Relaxed structures: amorphous Zn70W20In10 oxide

A learned potential made each cell by melting and quenching, and DFT then relaxed it at 0 K.

A cell of the glass, with its volume free (In4O58W8Zn28), relaxed in r2SCAN+rVV10:
98
Lattice="10.7591 0 0 0 10.7591 0 0 0 10.7591" pbc="T T T"
O 5.068 3.26 0.113
Zn 3.245 6.671 0.072
O 9.206 8.02 0.423
O 3.224 10.656 0.376
W 0.234 8.272 0.543
Zn 4.545 9.24 0.543
Zn 9.212 1.958 0.725
O 2.444 2.476 0.836
In 7.773 9.521 1.058
W 1.031 4.11 1.24
O 2.645 5.122 1.173
O 4.346 7.537 1.407
Zn 6.169 6.415 1.481
Zn 2.025 0.72 1.625
O 10.6 2.703 1.748
O 0.064 5.536 1.815
O 7.555 2.078 1.939
In 4.001 3.601 1.881
O 6.078 10.554 2.014
O 0.866 8.436 2.218
O 7.096 7.934 2.342
O 5.072 5.233 2.717
O 9.134 9.767 2.852
O 0.63 0.304 2.951
W 6.486 1.266 3.098
O 1.904 3.553 3.087
Zn 3.777 6.763 3.116
O 3.09 0.674 3.336
O 5.204 2.504 3.308
Zn 5.932 8.945 3.477
Zn 0.543 2.224 3.622
O 8.396 5.67 3.577
Zn 0.479 6.168 3.577
W 10.661 9.567 3.816
Zn 8.237 7.649 3.968
O 2.307 6.189 4.226
O 10.272 7.759 4.208
O 4.214 8.534 4.249
O 7.637 0.986 4.444
O 5.365 0.037 4.484
Zn 5.631 4.545 4.479
O 1.812 9.326 4.624
W 3.494 10.317 4.62
Zn 2.592 4.246 4.785
O 10.038 2.405 5.048
O 10.613 4.826 5.002
O 5.993 6.446 4.977
W 8.769 5.022 5.198
O 7.047 8.681 5.201
O 7.286 3.853 5.294
O 10.175 10.145 5.48
Zn 2.122 7.555 5.563
O 4.231 4.053 5.674
Zn 9.105 0.955 5.772
O 1.704 2.687 5.786
Zn 6.721 10.528 6.021
O 3.351 0.343 6.185
O 8.742 6.44 6.243
W 5.652 7.599 6.31
O 3.865 7.286 6.579
W 0.155 3.227 6.651
O 9.149 3.908 6.964
O 5.545 9.381 7.029
Zn 7.419 2.966 7.103
O 7.797 0.987 7.214
O 1.094 7.543 7.216
Zn 4.388 3.247 7.313
Zn 2.076 1.201 7.419
Zn 10.742 9.206 7.442
O 0.945 4.691 7.487
Zn 10.48 6.276 7.665
O 6.384 6.841 7.738
O 0.015 1.939 7.84
O 1.408 10.304 7.998
O 8.993 9.051 8.227
O 6.046 3.475 8.307
Zn 2.811 7.256 8.255
O 3.011 2.55 8.471
Zn 8.538 0.029 8.781
Zn 5.196 9.701 8.863
Zn 2.164 4.229 8.997
O 9.309 6.209 9.095
O 3.542 5.594 9.187
In 7.776 7.566 9.239
O 5.232 0.765 9.369
O 3.658 8.541 9.457
Zn 5.368 4.89 9.592
Zn 2.271 9.955 9.593
Zn 8.497 4.796 9.922
In 6.605 2.094 10.014
O 8.434 2.991 10.041
Zn 3.696 1.742 10.176
O 6.464 8.904 10.243
O 0.681 4.115 10.255
O 1.307 7.227 10.332
O 6.824 5.872 10.474
O 8.312 0.424 10.636
O 0.468 9.907 10.692

A cell of the glass, with its volume free (In4O58W8Zn28), relaxed in r2SCAN+rVV10:
98
Lattice="10.7367 0 0 0 10.7367 0 0 0 10.7367" pbc="T T T"
O 0.221 4.967 0.099
O 6.767 0.814 0.202
Zn 2.173 5.847 0.26
O 1.607 2.169 0.418
Zn 8.054 2.402 0.537
O 4.553 2.421 0.619
Zn 1.409 8.644 0.751
O 9.501 1.097 0.892
Zn 9.886 6.373 0.944
W 3.168 1.365 0.973
O 6.082 6.936 0.988
Zn 4.864 8.544 1.092
O 8.12 9.047 1.173
Zn 1.095 3.861 1.544
O 3.065 8.441 1.758
O 5.648 4.635 1.919
O 8.332 5.867 1.981
O 0.034 7.8 1.958
Zn 7.36 10.705 1.951
Zn 5.722 2.696 2.116
O 1.936 5.611 2.158
O 0.965 0 2.309
O 3.549 0.511 2.51
O 7.462 1.994 2.511
W 10.25 0.992 2.567
O 10.642 2.825 2.618
O 2.824 3.03 2.603
O 5.846 9.606 2.633
W 6.737 5.975 2.78
Zn 9.13 8.438 2.929
O 8.98 10.444 3.218
Zn 3.324 6.382 3.265
O 5.138 7.01 3.446
Zn 0.626 6.568 3.457
In 2.607 9.593 3.462
O 7.421 7.601 3.687
O 5.141 2.424 4.043
O 7.043 4.803 4.098
W 5.949 8.767 4.245
Zn 7.201 2.899 4.299
W 3.464 3.11 4.279
O 10.185 1.362 4.451
O 2.243 7.569 4.528
O 3.486 4.835 4.617
O 9.974 7.728 4.64
Zn 10.688 3.293 4.667
O 0.026 5.145 4.672
O 4.289 9.378 4.769
Zn 8.552 0.323 5.16
O 2.156 2.308 5.211
O 7.044 9.774 5.21
O 1.666 10.128 5.227
Zn 0.636 8.615 5.524
O 7.576 1.916 5.839
O 5.571 7.596 6.008
Zn 3.446 8.074 6.04
In 9.835 6.215 6.138
In 0.799 0.922 6.249
O 4.442 3.006 6.547
O 10.502 2.731 6.554
O 6.812 4.85 6.816
O 9.622 10.714 6.795
Zn 6.017 1.787 6.923
O 8.118 7.296 6.928
W 6.486 6.508 7.192
O 4.328 5.871 7.35
O 0.067 8.025 7.372
Zn 8.983 1.863 7.527
Zn 9.054 9.028 7.453
O 3.146 8.676 7.842
W 4.058 4.151 7.905
Zn 0.525 3.628 8.029
O 10.13 5.249 7.993
O 5.19 0.331 8.056
O 1.606 0.459 8.143
O 2.37 3.827 8.342
Zn 3.413 10.611 8.442
O 7.357 1.4 8.472
Zn 1.234 9.183 8.51
Zn 0.039 6.749 9.029
O 6.332 6.69 8.993
Zn 3.537 7.237 9
O 7.95 9.554 8.999
O 5.255 3.576 9.064
O 10.042 2.502 9.179
W 6.552 10.69 9.356
Zn 9.391 4.319 9.729
Zn 0.476 1.111 9.816
O 1.673 7.417 9.876
O 3.829 5.623 9.979
O 9.239 7.328 10.07
O 5.525 9.316 10.115
O 0.461 9.901 10.207
O 3.28 0.096 10.473
O 7.678 4.078 10.505
Zn 7.374 7.774 10.521
In 5.806 5.078 10.569
Zn 9.519 9.28 10.697

A cell of the glass, with its volume free (In4O58W8Zn28), relaxed in r2SCAN+rVV10:
98
Lattice="11.0294 0 0 0 11.0294 0 0 0 11.0294" pbc="T T T"
Zn 2.994 3.408 0.115
O 6.332 6.202 0.125
O 3.854 7.293 0.263
Zn 4.74 9.085 0.366
O 2.989 9.877 0.352
O 0.494 10.946 0.402
Zn 0.282 2.597 0.491
Zn 7.787 7.803 0.647
Zn 9.323 4.562 0.72
O 6.423 1.384 0.807
O 4.811 3.766 0.989
Zn 2.104 8.087 1.028
O 9.508 8.953 1.084
Zn 8.283 1.46 1.277
In 4.555 5.775 1.42
O 3.303 1.389 1.466
O 9.657 2.755 1.525
O 1.587 3.775 1.484
O 10.641 5.662 1.692
Zn 2.084 10.715 1.953
In 5.08 2.067 2.286
O 2.618 5.974 2.401
O 4.894 9.063 2.398
O 7.382 8.002 2.492
O 1.564 8.935 2.621
Zn 2.092 2.415 2.817
O 0.717 1.014 2.878
W 0.964 5.366 2.857
O 8.063 0.312 3
O 5.576 6.24 3.145
Zn 8.622 9.243 3.161
Zn 10.494 2.437 3.29
O 6.693 2.752 3.56
W 5.701 8.011 3.564
O 0.701 3.866 3.869
O 5.503 0.579 4.131
O 0.623 6.594 4.122
O 2.953 10.697 4.066
O 3.539 2.488 4.17
Zn 2.444 8.534 4.247
Zn 0.368 10.766 4.341
W 7.631 1.427 4.361
O 9.84 9.667 4.448
O 9.208 2.217 4.717
O 4.211 7.926 4.787
O 6.812 8.835 4.752
W 3.906 0.858 4.914
Zn 10.726 8.088 5.07
O 1.083 1.058 5.688
O 1.239 9.142 5.681
O 9.371 6.828 5.852
O 7.26 0.741 5.988
Zn 6.921 9.68 6.387
Zn 0.013 2.369 6.47
O 10.733 4.302 6.455
O 3.972 0.363 6.648
Zn 4.204 7.377 6.694
O 4.947 2.86 6.894
Zn 1.475 10.674 6.863
O 4.134 5.493 7.049
W 9.871 5.695 7.116
O 5.36 8.835 7.314
O 2.262 3.381 7.423
Zn 8.46 0.69 7.898
O 9.861 1.927 7.936
W 3.92 3.944 7.897
Zn 5.267 1.195 7.998
O 7.889 9.956 7.984
O 8.531 4.95 8.126
O 10.966 6.577 8.196
O 2.896 7.828 8.156
Zn 3.827 9.607 8.209
O 7.107 7.018 8.537
O 2.023 10.413 8.617
Zn 1.202 8.578 8.876
Zn 6.569 8.842 8.853
O 6.948 1.542 8.966
Zn 1.225 3.71 9.043
O 5.801 4.604 9.011
Zn 9.181 3.203 9.11
O 10.42 9.302 9.325
O 4.177 2.491 9.4
O 4.786 10.848 9.428
O 3 4.75 9.587
W 7.177 5.666 9.655
Zn 2.955 6.658 9.674
O 10.693 4.211 10.052
In 2.902 0.559 10.207
O 1.594 2.169 10.222
Zn 6.662 0.017 10.28
Zn 10.747 6.265 10.292
In 6.019 2.871 10.358
O 7.909 3.88 10.482
O 1.196 7.385 10.499
O 8.812 6.338 10.644
O 8.799 0.353 10.719
O 6.595 9.135 10.776
W 10.09 10.107 10.869
